Relaxed surfaces of AsIZn2 (Pna21)

Miller indices refer to the conventional cell with roughly a = 7.4 Å, b = 8.5 Å, c = 20.9 Å. A slab's termination, or an adsorbate's site, needn't be the most stable one. Unless it was free, the lattice is the bulk crystal's, which may come from another functional.

A (013) slab (24 As, 24 I and 48 Zn atoms), relaxed in r2SCAN with the first 42 atoms held:
96
Lattice="7.361 0 0 0 33.035 0 0 0 23.9961" pbc="T T F"
As 6.751 3.023 9.835
As 4.266 8.519 9.846
As 1.851 14.021 9.83
As 4.291 19.541 9.835
As 6.776 25.037 9.846
As 1.829 30.538 9.83
Zn 0.8 4.808 10.508
Zn 5.681 10.304 10.508
Zn 0.44 15.803 10.504
Zn 2.88 21.325 10.508
Zn 5.36 26.822 10.508
Zn 3.241 32.32 10.504
As 3.07 4.671 11.181
As 0.585 10.168 11.193
As 5.532 15.691 11.194
As 0.61 21.189 11.181
As 3.095 26.686 11.193
As 5.51 32.209 11.194
Zn 6.584 1.278 11.43
Zn 4.457 17.795 11.43
Zn 4.1 6.789 11.461
Zn 1.566 12.31 11.454
Zn 6.941 23.307 11.461
Zn 2.114 28.827 11.454
I 1.846 0.82 12.535
I 6.752 6.313 12.543
I 4.258 11.816 12.538
I 1.835 17.338 12.535
I 4.29 22.831 12.543
I 6.784 28.333 12.538
Zn 2.904 3.457 13.21
Zn 0.42 8.931 13.211
Zn 5.247 14.441 13.195
Zn 0.777 19.974 13.21
Zn 3.261 25.449 13.211
Zn 5.795 30.958 13.195
I 5.526 2.465 13.879
I 3.071 7.965 13.893
I 0.578 13.477 13.895
I 5.515 18.982 13.879
I 0.609 24.483 13.893
I 3.103 29.995 13.895
I 4.391 5.069 7.11
I 1.659 10.559 7.112
I 4.149 16.077 7.108
I 6.65 21.587 7.11
I 2.021 27.077 7.112
I 6.892 32.595 7.108
Zn 0.488 1.551 8.401
Zn 5.37 7.046 8.413
I 5.429 12.324 8.438
Zn 0.708 12.55 8.421
Zn 3.192 18.069 8.401
Zn 5.672 23.564 8.413
I 5.613 28.842 8.438
Zn 2.972 29.067 8.421
I 3.129 1.3 8.451
I 0.641 6.79 8.457
I 0.552 17.818 8.451
I 3.039 23.307 8.457
Zn 4.426 3.605 9.503
Zn 1.946 9.123 9.494
Zn 4.171 14.637 9.511
Zn 6.616 20.123 9.503
Zn 1.735 25.641 9.494
Zn 6.87 31.155 9.511
Zn 4.358 10.3 15.072
Zn 1.834 15.791 15.074
Zn 6.684 26.817 15.072
Zn 1.846 32.309 15.074
Zn 6.839 4.581 15.234
As 6.681 9.619 15.204
As 4.155 15.105 15.203
Zn 4.203 21.099 15.234
As 4.361 26.137 15.204
As 6.887 31.622 15.203
As 1.854 4.078 15.255
As 1.826 20.595 15.255
Zn 3.656 5.442 15.916
Zn 0.025 21.959 15.916
Zn 1.171 10.757 16.077
Zn 6.008 16.23 16.082
Zn 2.509 27.275 16.077
Zn 5.033 32.747 16.082
Zn 6.257 7.572 16.224
Zn 4.784 24.09 16.224
Zn 2.531 2.085 16.255
Zn 3.687 13.081 16.25
Zn 1.149 18.603 16.255
Zn 7.354 29.599 16.25
As 5.668 5.523 17.088
As 3.243 10.984 17.087
As 0.715 16.496 17.081
As 5.374 22.04 17.088
As 0.438 27.501 17.087
As 2.965 33.013 17.081

A (110) slab (24 As, 24 I and 48 Zn atoms), relaxed in r2SCAN:
96
Lattice="11.2653 0 0 0 20.8999 0 0 0 26.0269" pbc="T T F"
I 2.195 3.375 7.107
I 4.411 7.03 7.65
As 6.905 10.462 7.663
I 7.028 0.1 7.852
Zn 2.117 5.796 7.887
I 9.308 3.489 8.448
Zn 4.732 10.168 8.442
As 0.324 14.121 8.591
I 9.226 17.494 8.556
Zn 6.861 2.517 8.839
As 0.366 6.92 8.963
Zn 7.042 12.357 8.985
Zn 9.43 6.103 9.231
Zn 8.988 19.951 9.306
Zn 0.897 9.153 9.43
I 2.829 0.002 9.519
As 5.021 17.514 9.464
Zn 7.515 9.261 9.626
As 2.739 10.598 9.583
Zn 1.932 12.843 9.713
Zn 2.872 2.692 9.75
Zn 0.481 16.109 9.801
Zn 5.546 5.86 9.948
As 5.129 3.518 10.03
Zn 6.905 16.259 10.023
Zn 9.928 13.686 10.189
As 7.589 7.008 10.355
As 7.601 14.025 10.513
Zn 5.379 19.514 10.614
I 10.068 10.442 10.718
Zn 10.434 2.458 10.994
As 10.104 0.095 11.077
Zn 1.071 5.933 11.082
Zn 3.583 16.929 11.242
Zn 0.932 19.848 11.17
As 1.252 3.557 11.303
As 1.281 17.519 11.483
I 3.602 7.033 11.83
Zn 3.317 9.925 11.816
I 3.625 14.004 11.802
Zn 5.915 2.425 12.009
As 6.125 0.054 12.334
I 6.051 10.504 12.293
Zn 6.441 13.326 12.489
Zn 8.086 6.488 12.628
I 8.456 3.591 12.733
Zn 8.413 20.341 12.658
I 8.518 17.484 12.836
I 10.848 7.034 13.191
I 10.91 14.041 13.294
Zn 10.953 9.891 13.369
Zn 0.015 16.938 13.399
Zn 1.66 2.876 13.537
I 2.05 0.054 13.734
As 1.976 10.504 13.693
Zn 2.186 12.875 14.018
I 4.476 3.554 14.225
I 4.499 17.483 14.197
Zn 4.785 20.375 14.21
As 6.82 7.069 14.544
As 6.849 14.007 14.724
Zn 4.518 6.479 14.784
Zn 7.169 9.398 14.857
Zn 7.03 16.382 14.945
As 9.263 10.545 14.95
Zn 8.932 12.908 15.033
I 9.298 20.892 15.309
Zn 2.722 9.064 15.413
As 0.5 3.575 15.514
As 0.512 17.457 15.672
Zn 9.438 3.237 15.838
Zn 1.196 5.809 16.004
As 2.972 13.968 15.996
Zn 2.555 16.31 16.079
Zn 7.62 5.659 16.226
Zn 6.169 2.393 16.314
Zn 5.229 13.142 16.276
As 5.362 0.148 16.444
Zn 0.587 19.711 16.401
I 5.272 10.452 16.508
As 3.08 7.064 16.563
Zn 7.204 19.603 16.597
Zn 10.379 9.501 16.721
Zn 9.936 16.553 16.796
Zn 1.059 1.907 17.042
As 7.735 17.37 17.064
Zn 1.24 12.967 17.187
As 7.777 3.671 17.436
I 10.141 7.044 17.471
I 10.058 13.938 17.579
Zn 3.369 20.618 17.584
Zn 5.984 16.246 18.139
I 1.073 10.549 18.174
As 1.196 0.012 18.364
I 3.69 17.48 18.377
I 5.906 13.825 18.92

A (013) slab (24 As, 24 I and 48 Zn atoms), relaxed in r2SCAN with the first 42 atoms held:
96
Lattice="7.361 0 0 0 33.035 0 0 0 24.0029" pbc="T T F"
I 4.258 5.212 10.111
I 1.835 10.734 10.108
I 4.29 16.226 10.116
I 6.784 21.729 10.111
I 1.846 27.251 10.108
I 6.752 32.744 10.116
Zn 0.42 2.327 10.783
Zn 5.247 7.836 10.768
Zn 0.777 13.37 10.783
Zn 3.261 18.844 10.783
Zn 5.795 24.354 10.768
Zn 2.904 29.887 10.783
I 3.071 1.361 11.466
I 0.578 6.873 11.468
I 5.515 12.378 11.451
I 0.609 17.879 11.466
I 3.103 23.39 11.468
I 5.526 28.896 11.451
Zn 4.481 3.656 12.535
Zn 2.001 9.164 12.544
Zn 6.561 20.173 12.535
Zn 1.68 25.681 12.544
Zn 4.12 14.674 12.551
Zn 6.921 31.192 12.551
As 6.751 3.023 12.803
As 4.266 8.519 12.814
As 1.851 14.021 12.798
As 4.291 19.541 12.803
As 6.776 25.037 12.814
As 1.829 30.538 12.798
Zn 0.8 4.808 13.476
Zn 5.681 10.304 13.476
Zn 0.44 15.803 13.472
Zn 2.88 21.325 13.476
Zn 5.36 26.822 13.476
Zn 3.241 32.32 13.472
As 3.07 4.671 14.149
As 0.61 21.189 14.149
As 0.585 10.168 14.161
As 5.532 15.691 14.162
As 3.095 26.686 14.161
As 5.51 32.209 14.162
As 4.382 1.598 6.921
As 1.719 7.115 6.914
As 4.171 12.641 6.899
As 6.66 18.116 6.921
As 1.962 23.633 6.914
As 6.87 29.159 6.899
Zn 6.044 13.676 7.748
Zn 4.997 30.194 7.748
Zn 2.517 2.654 7.76
Zn 3.558 8.188 7.792
Zn 1.164 19.172 7.76
Zn 0.122 24.706 7.792
Zn 5.946 2.986 7.91
Zn 0.11 8.468 7.874
Zn 2.607 14.024 7.898
Zn 5.095 19.503 7.91
Zn 3.571 24.986 7.874
Zn 1.074 30.542 7.898
As 0.661 3.606 8.795
As 5.434 9.153 8.794
As 0.531 14.642 8.786
As 3.02 20.123 8.795
As 5.608 25.671 8.794
As 3.15 31.16 8.786
Zn 4.179 0.315 8.945
Zn 1.573 5.838 8.945
Zn 4.356 11.324 8.898
Zn 6.863 16.832 8.945
Zn 2.108 22.356 8.945
Zn 6.685 27.842 8.898
Zn 6.597 1.323 14.511
Zn 4.173 6.799 14.495
Zn 1.651 12.313 14.487
Zn 4.445 17.841 14.511
Zn 6.868 23.316 14.495
Zn 2.029 28.83 14.487
I 1.809 0.738 15.561
Zn 3.381 2.864 15.588
I 6.753 6.241 15.556
Zn 0.964 8.373 15.598
I 4.249 11.736 15.56
Zn 5.798 13.875 15.607
I 1.872 17.256 15.561
Zn 0.3 19.381 15.588
I 4.289 22.758 15.556
Zn 2.717 24.891 15.598
I 6.792 28.253 15.56
Zn 5.243 30.392 15.607
I 5.51 2.293 16.896
I 3.083 7.776 16.896
I 0.572 13.261 16.896
I 5.532 18.81 16.896
I 0.597 24.293 16.896
I 3.108 29.778 16.896

A (010) slab (24 As, 24 I and 48 Zn atoms), relaxed in r2SCAN:
96
Lattice="7.361 0 0 0 20.8999 0 0 0 29.8785" pbc="T T F"
As 5.313 0.038 6.885
As 3.046 6.992 6.937
As 3.245 13.975 6.957
I 0.61 3.399 7.48
I 5.648 10.43 7.453
I 0.566 17.425 7.483
Zn 1.293 14.917 7.843
Zn 7.26 0.87 7.874
Zn 5.003 7.904 7.851
Zn 3.424 5.08 8.198
Zn 2.836 12.048 8.195
Zn 5.106 19.008 8.168
Zn 4.292 1.344 8.568
Zn 2.177 8.291 8.703
Zn 4.248 15.211 8.71
I 6.852 6.93 9.54
I 6.769 13.919 9.525
I 1.793 20.868 9.535
As 4.322 3.464 9.625
As 1.852 10.456 9.608
As 4.242 17.403 9.634
Zn 6.652 3.944 9.858
Zn 6.88 10.878 9.868
Zn 1.917 17.894 9.88
Zn 2.92 3.978 11.494
Zn 3.24 10.959 11.487
Zn 5.658 17.91 11.495
As 0.63 3.405 11.744
I 3.148 6.861 11.726
As 5.525 10.367 11.749
I 3.073 13.837 11.722
I 5.534 20.811 11.725
As 0.578 17.32 11.752
Zn 5.749 8.029 12.122
Zn 0.504 14.981 12.132
Zn 0.711 1.074 12.171
Zn 6.929 4.544 13.528
Zn 6.629 11.517 13.505
Zn 1.588 18.491 13.543
I 4.323 3.377 13.882
As 6.831 6.88 13.886
I 1.865 10.358 13.883
As 6.738 13.849 13.88
I 4.249 17.307 13.879
As 1.896 20.819 13.87
Zn 4.198 0.461 14.15
Zn 1.768 7.429 14.139
Zn 4.44 14.402 14.145
Zn 0.518 0.461 15.729
Zn 5.449 7.429 15.74
Zn 0.759 14.402 15.733
I 0.643 3.377 15.997
As 3.151 6.88 15.992
I 5.546 10.358 15.996
As 3.057 13.849 15.998
I 0.569 17.307 15.999
As 5.576 20.819 16.009
Zn 5.268 18.491 16.336
Zn 3.249 4.544 16.351
Zn 2.948 11.517 16.373
Zn 4.392 1.074 17.707
Zn 4.185 14.981 17.746
Zn 2.069 8.029 17.756
As 4.311 3.405 18.135
As 1.844 10.367 18.13
As 4.259 17.32 18.127
I 6.828 6.861 18.153
I 6.754 13.837 18.156
I 1.853 20.811 18.154
Zn 6.6 3.978 18.385
Zn 6.921 10.959 18.392
Zn 1.978 17.91 18.383
Zn 2.971 3.944 20.02
Zn 3.199 10.878 20.01
Zn 5.597 17.894 19.999
As 0.561 17.403 20.244
As 0.642 3.464 20.253
I 3.172 6.93 20.338
As 5.532 10.456 20.271
I 5.474 20.868 20.343
I 3.088 13.919 20.353
Zn 5.858 8.291 21.176
Zn 0.568 15.211 21.169
Zn 0.611 1.344 21.31
Zn 7.105 5.08 21.68
Zn 6.517 12.048 21.684
Zn 1.425 19.008 21.711
Zn 3.58 0.87 22.005
Zn 1.323 7.904 22.028
Zn 4.973 14.917 22.035
I 4.29 3.399 22.398
I 1.968 10.43 22.426
I 4.246 17.425 22.395
As 6.726 6.992 22.942
As 6.925 13.975 22.921
As 1.632 0.038 22.994

A (012) slab (24 As, 24 I and 48 Zn atoms), relaxed in r2SCAN with the first 36 atoms held:
96
Lattice="7.361 0 0 0 26.9759 0 0 0 27.0915" pbc="T T F"
As 5.532 7.417 11.141
I 5.526 20.897 11.126
Zn 2.88 13.075 11.596
Zn 1.68 17.529 11.554
I 4.258 3.352 11.683
As 6.776 16.844 11.689
Zn 0.42 0.391 11.765
Zn 4.457 9.432 11.793
As 0.61 12.807 12.228
I 3.071 26.284 12.24
Zn 5.36 18.46 12.695
Zn 6.921 22.927 12.662
I 1.835 8.763 12.784
As 1.829 22.237 12.774
Zn 5.247 5.792 12.851
Zn 6.941 14.826 12.926
I 0.578 4.708 13.345
As 3.095 18.19 13.339
Zn 4.481 1.342 13.747
Zn 3.241 23.848 13.791
As 6.751 0.669 13.883
I 4.29 14.143 13.891
Zn 0.777 11.211 13.973
Zn 2.114 20.236 14.023
I 5.515 10.105 14.43
As 5.51 23.601 14.445
Zn 0.8 2.283 14.899
Zn 2.001 6.737 14.858
As 4.266 6.052 14.993
I 6.784 19.535 14.986
Zn 3.261 16.574 15.068
Zn 6.584 25.615 15.097
As 3.07 2.015 15.532
I 0.609 15.491 15.544
Zn 5.681 7.668 15.998
Zn 4.12 12.135 15.966
As 6.789 21.977 6.614
I 4.167 8.72 7.194
Zn 0.71 17.14 7.181
Zn 3.16 17.323 7.418
I 5.396 4.786 7.478
As 5.676 17.703 7.503
Zn 6.371 19.956 7.783
Zn 4.957 22.744 7.798
As 4.355 0.447 7.852
Zn 1.072 22.914 7.978
Zn 0.268 5.46 8.314
I 6.782 14.056 8.34
Zn 2.481 1.29 8.88
I 0.589 10.043 8.88
Zn 3.211 10.408 8.932
As 3.109 23.512 8.994
Zn 5.873 1.701 9.095
Zn 4.248 6.885 9.178
Zn 5.863 16.416 9.549
I 1.938 19.531 9.485
Zn 4.137 25.658 9.47
As 1.976 6.139 9.662
As 0.637 2.084 10.065
I 3.139 15.513 10.064
Zn 6.658 12.266 10.314
I 6.737 24.979 10.528
Zn 0.457 7.802 10.56
As 4.38 11.507 10.617
Zn 2.972 21.85 10.736
Zn 1.677 4.096 10.904
I 1.884 25.028 15.929
As 1.851 11.426 16.08
Zn 5.787 21.919 16.101
Zn 4.088 4.049 16.286
As 0.6 7.482 16.628
I 3.079 21.003 16.794
I 6.744 3.331 17.217
Zn 0.576 13.149 17.152
As 4.225 16.755 17.24
Zn 2.928 0.489 17.37
Zn 1.674 9.485 17.458
Zn 6.472 17.509 17.468
Zn 0.958 5.432 17.679
As 5.604 12.841 17.7
I 5.793 26.306 17.716
Zn 1.713 23.256 18.129
Zn 4.078 14.589 18.223
Zn 2.416 17.91 18.197
As 6.808 22.386 18.234
I 4.241 8.641 18.335
I 3.046 4.502 18.848
Zn 5.772 10.764 18.752
Zn 7.275 20.208 18.893
Zn 0.607 26.586 18.918
Zn 4.96 23.637 19.034
I 1.824 14.034 19.413
As 0.414 18.015 19.385
As 2.736 26.767 19.706
I 0.522 9.866 19.943
As 2.896 24.288 19.965
